Relaxed point defects in Zr5BN4 (I4/m)

Each is one defect in a periodic cell, named by the atoms that it adds and removes. Nearby atoms may have rearranged, and its site needn't be the most stable one. Unless it was free, the lattice is the bulk crystal's, which may come from another functional.

Sn in place of one Zr atom (B8N32SnZr39), relaxed in r2SCAN:
80
Lattice="-7.3602 7.3602 0 7.3602 0 9.2579 14.7204 14.7204 18.5157" pbc="T T T"
N -1.456 4.437 2.317
Zr -5.11 8.107 2.311
Zr 1.465 2.95 4.624
Zr -2.945 8.824 4.636
N 0.748 5.157 4.652
N -2.202 6.617 4.652
Zr 0.003 7.362 4.658
Zr 3.683 3.682 6.946
Zr 0.748 5.114 6.949
Zr 2.25 8.107 6.949
Zr -0.742 9.609 6.949
N -1.456 11.797 6.943
N 4.442 1.46 6.951
N 2.925 5.904 6.95
B 0.003 7.362 7.027
N 6.582 2.296 9.259
B 3.683 3.682 9.259
Zr 5.894 4.458 9.259
Zr 2.969 5.888 9.259
N 5.144 6.625 9.259
Sn 0.002 7.362 9.259
N 2.297 8.143 9.259
Zr 4.46 8.831 9.259
Zr 1.478 10.328 9.259
N 0.74 12.503 9.259
N 8.821 2.924 11.567
Zr 8.101 5.148 11.588
Zr 5.15 6.624 11.588
B 7.363 7.362 11.59
N 4.438 8.822 11.575
Zr 6.626 9.576 11.588
Zr 3.683 11.042 11.572
N 5.905 11.8 11.567
N 2.929 13.263 11.575
Zr 2.217 15.46 11.588
Zr 10.311 5.9 13.894
N 9.569 8.107 13.91
N 6.619 9.567 13.91
Zr 8.826 10.31 13.894
B 3.683 11.042 13.888
Zr 5.901 11.774 13.882
N 8.108 12.517 13.866
N 5.158 13.978 13.866
Zr 4.416 16.185 13.882
Zr 12.51 6.624 16.188
N 11.798 8.822 16.201
N 8.821 10.284 16.208
Zr 11.044 11.042 16.204
Zr 8.101 12.508 16.188
N 10.289 13.263 16.201
B 7.363 14.722 16.186
Zr 9.577 15.46 16.188
Zr 6.626 16.936 16.188
N 5.905 19.16 16.208
N 13.987 9.581 18.517
B 11.043 11.042 18.517
Zr 13.249 11.756 18.517
Zr 10.267 13.253 18.517
N 12.429 13.941 18.517
Zr 7.364 14.722 18.517
N 9.583 15.459 18.517
Zr 11.757 16.197 18.517
Zr 8.832 17.626 18.517
N 8.144 19.788 18.517
B 14.724 14.722 20.749
N 16.183 10.287 20.832
Zr 15.469 12.475 20.827
Zr 12.476 13.977 20.827
N 11.802 16.18 20.825
Zr 13.978 16.969 20.827
Zr 11.044 18.402 20.829
N 10.285 20.625 20.825
Zr 17.672 13.26 23.14
Zr 14.723 14.722 23.118
N 16.929 15.467 23.124
N 13.979 16.928 23.124
B 11.043 18.402 23.146
Zr 13.261 19.134 23.152
Zr 19.836 13.977 25.465
N 16.183 17.647 25.459

Sn in place of one B atom (B7N32SnZr40), relaxed in r2SCAN:
80
Lattice="-7.3602 7.3602 0 7.3602 0 9.2579 14.7204 14.7204 18.5157" pbc="T T T"
N -1.489 4.503 2.314
Zr -4.909 8.175 2.314
Zr 1.462 2.946 4.624
B 3.68 3.68 4.633
N 0.744 5.144 4.631
N -2.216 6.616 4.631
Zr -2.935 8.83 4.648
N 4.434 1.463 6.944
Zr 3.68 3.68 6.943
Zr 0.743 5.129 6.926
N 2.927 5.898 6.944
B 0 7.36 6.869
Zr 2.231 8.103 6.926
Zr -0.743 9.591 6.926
N -1.463 11.794 6.943
Zr 0 7.36 9.04
N 6.604 2.233 9.227
Zr 5.89 4.425 9.239
N 2.233 8.117 9.227
Zr 4.425 8.83 9.239
B 3.68 3.68 9.254
Zr 2.946 5.898 9.263
N 5.144 6.616 9.256
Zr 7.36 7.36 9.281
Zr 1.462 10.306 9.263
N 0.744 12.504 9.256
N 8.822 2.945 11.572
Zr 8.114 5.161 11.572
Zr 5.161 6.607 11.572
B 7.36 7.36 11.572
N 4.503 8.849 11.572
Zr 6.607 9.559 11.572
Zr 3.68 11.04 11.572
N 5.899 11.776 11.572
N 2.857 13.232 11.572
Zr 2.199 15.474 11.572
Zr 10.295 5.89 13.906
Zr 7.36 7.36 13.864
N 9.576 8.104 13.888
N 6.616 9.576 13.888
Zr 8.83 10.295 13.906
B 11.04 11.04 13.891
Zr 5.898 11.775 13.882
N 8.117 12.487 13.918
N 5.127 13.964 13.918
Zr 4.414 16.183 13.882
Zr 7.36 14.72 14.104
Zr 12.489 6.617 16.219
N 11.794 8.823 16.201
N 8.823 10.287 16.202
Zr 11.04 11.04 16.201
Zr 8.103 12.489 16.219
N 10.287 13.258 16.201
Zr 9.591 15.463 16.219
Zr 6.617 16.951 16.219
N 5.898 19.154 16.202
B 7.36 14.72 16.276
N 13.977 9.576 18.514
B 11.04 11.04 18.512
Zr 13.258 11.775 18.521
Zr 10.295 13.251 18.496
N 12.487 13.964 18.484
N 9.576 15.464 18.514
Zr 11.775 16.183 18.521
Zr 8.83 17.655 18.496
N 8.117 19.847 18.484
N 16.209 10.217 20.83
Zr 15.536 12.269 20.83
Zr 12.269 13.905 20.83
Sn 14.72 14.72 20.83
N 11.776 16.182 20.83
Zr 13.905 17.172 20.83
Zr 11.04 18.401 20.83
N 10.305 20.619 20.83
Zr 17.666 13.258 23.139
N 16.954 15.477 23.176
N 13.964 16.954 23.176
Zr 13.251 19.146 23.164
Zr 19.85 13.978 25.442
N 16.183 17.647 25.459

Sn in place of one N atom (B8N31SnZr40), relaxed in r2SCAN:
80
Lattice="-7.3602 7.3602 0 7.3602 0 9.2579 14.7204 14.7204 18.5157" pbc="T T T"
Zr -5.132 8.08 2.341
N -1.504 4.418 2.357
B 3.673 3.676 4.621
N -2.221 6.614 4.63
Zr -0.017 7.387 4.641
Zr -2.951 8.828 4.626
Zr 1.471 2.924 4.654
N 0.75 5.146 4.731
N 4.431 1.463 6.931
Zr 3.667 3.674 6.929
Zr 0.733 5.141 6.95
N 2.933 5.895 6.943
B 0.011 7.361 6.943
Zr 2.228 8.08 6.917
Zr -0.728 9.583 6.945
N -1.504 11.778 6.901
N 6.587 2.183 9.258
Zr 5.717 4.334 9.258
Zr 2.936 5.887 9.258
N 5.101 6.632 9.258
N 2.267 8.038 9.258
Zr 4.404 8.827 9.258
Zr 1.491 10.05 9.258
Sn 0.791 12.53 9.258
N 8.836 2.876 11.616
Zr 5.146 6.622 11.565
B 7.356 7.37 11.597
N 4.428 8.82 11.579
Zr 6.615 9.593 11.596
Zr 3.664 11.053 11.572
N 5.897 11.798 11.571
N 2.975 13.28 11.616
Zr 2.221 15.444 11.569
Zr 8.072 5.121 11.835
N 8.11 12.506 13.785
Zr 10.328 5.903 13.901
N 9.582 8.11 13.885
N 6.602 9.578 13.885
Zr 8.832 10.284 13.862
B 11.033 11.036 13.894
Zr 5.876 11.76 13.865
N 5.139 13.974 13.886
Zr 4.409 16.188 13.89
Zr 8.072 12.481 15.939
Zr 12.506 6.622 16.208
N 11.788 8.82 16.195
N 8.836 10.236 16.157
Zr 11.024 11.053 16.202
N 10.335 13.28 16.158
B 7.356 14.73 16.176
Zr 9.581 15.444 16.204
Zr 6.615 16.953 16.177
N 5.897 19.158 16.202
Zr 14.648 7.6 18.516
N 13.936 9.648 18.516
B 11.041 11.043 18.516
Zr 13.272 11.768 18.516
Zr 10.572 13.377 18.516
N 12.604 13.998 18.516
Zr 14.717 14.692 18.516
N 9.583 15.527 18.516
Zr 11.782 16.195 18.516
Zr 8.81 17.676 18.516
B 10.98 18.38 18.516
N 8.108 19.86 18.516
N 16.175 10.289 20.827
Zr 15.454 12.501 20.824
B 14.731 14.721 20.831
N 11.791 16.184 20.842
Zr 13.993 16.944 20.829
Zr 11.028 18.394 20.844
N 10.293 20.615 20.83
Zr 12.523 14.002 20.856
Zr 17.689 13.264 23.131
Zr 14.703 14.747 23.133
N 16.942 15.47 23.147
N 13.962 16.938 23.146
Zr 13.236 19.12 23.167
Zr 19.883 14.002 25.433
N 16.175 17.649 25.463
